Relaxed crystal structures

LaIr2As2 (P4/nmm), relaxed in r2SCAN:
{"group": "P4/nmm", "origin": 2, "cell": {"a": 4.318, "c": 10.019}, "sites": [["La", "2c", 0.25, 0.25, 0.2544], ["Ir", "2a", 0.75, 0.25, 0], ["Ir", "2c", 0.25, 0.25, 0.616], ["As", "2b", 0.75, 0.25, 0.5], ["As", "2c", 0.25, 0.25, 0.8615]]}

LaIrAsO (P4/nmm), relaxed in r2SCAN:
{"group": "P4/nmm", "origin": 2, "cell": {"a": 4.089, "c": 8.687}, "sites": [["La", "2c", 0.25, 0.25, 0.1402], ["Ir", "2b", 0.75, 0.25, 0.5], ["As", "2c", 0.25, 0.25, 0.6584], ["O", "2a", 0.75, 0.25, 0]]}

SrIr2As2 (I4/mmm), no spin, relaxed in r2SCAN:
{"group": "I4/mmm", "cell": {"a": 4.055, "c": 12.28}, "sites": [["Sr", "2a", 0, 0, 0], ["Ir", "4d", 0, 0.5, 0.25], ["As", "4e", 0, 0, 0.3634]]}

SrIr2GeAs (P4/nmm), relaxed in r2SCAN:
{"group": "P4/nmm", "origin": 2, "cell": {"a": 4.148, "c": 11.343}, "sites": [["Sr", "2c", 0.25, 0.25, 0.2514], ["Ir", "2a", 0.75, 0.25, 0], ["Ir", "2b", 0.75, 0.25, 0.5], ["Ge", "2c", 0.25, 0.25, 0.6132], ["As", "2c", 0.25, 0.25, 0.8794]]}

EuIr2GeAs (P4/nmm), relaxed in r2SCAN:
{"group": "P4/nmm", "origin": 2, "cell": {"a": 4.139, "c": 10.784}, "sites": [["Eu", "2c", 0.25, 0.25, 0.2498], ["Ir", "2a", 0.75, 0.25, 0], ["Ir", "2b", 0.75, 0.25, 0.5], ["Ge", "2c", 0.25, 0.25, 0.6198], ["As", "2c", 0.25, 0.25, 0.8715]]}

SrIr2SiAs (P4/nmm), relaxed in r2SCAN:
{"group": "P4/nmm", "origin": 2, "cell": {"a": 4.128, "c": 10.862}, "sites": [["Sr", "2c", 0.25, 0.25, 0.2508], ["Ir", "2a", 0.75, 0.25, 0], ["Ir", "2b", 0.75, 0.25, 0.5], ["Si", "2c", 0.25, 0.25, 0.6084], ["As", "2c", 0.25, 0.25, 0.8714]]}

EuRuIrAs2 (P4/nmm), relaxed in r2SCAN:
{"group": "P4/nmm", "origin": 2, "cell": {"a": 4.089, "c": 11.589}, "sites": [["Eu", "2c", 0.25, 0.25, 0.2543], ["Ir", "2a", 0.75, 0.25, 0], ["Ru", "2b", 0.75, 0.25, 0.5], ["As", "2c", 0.25, 0.25, 0.6087], ["As", "2c", 0.25, 0.25, 0.8808]]}

SrIr2GeSi (P4/nmm), no spin, relaxed in r2SCAN:
{"group": "P4/nmm", "origin": 2, "cell": {"a": 4.162, "c": 10.62}, "sites": [["Sr", "2c", 0.25, 0.25, 0.2497], ["Ir", "2a", 0.75, 0.25, 0], ["Ir", "2b", 0.75, 0.25, 0.5], ["Ge", "2c", 0.25, 0.25, 0.624], ["Si", "2c", 0.25, 0.25, 0.8881]]}

BaIrPtGe2 (P4/nmm), relaxed in r2SCAN:
{"group": "P4/nmm", "origin": 2, "cell": {"a": 4.277, "c": 11.966}, "sites": [["Ba", "2c", 0.25, 0.25, 0.2469], ["Ir", "2a", 0.75, 0.25, 0], ["Pt", "2b", 0.75, 0.25, 0.5], ["Ge", "2c", 0.25, 0.25, 0.6057], ["Ge", "2c", 0.25, 0.25, 0.8972]]}
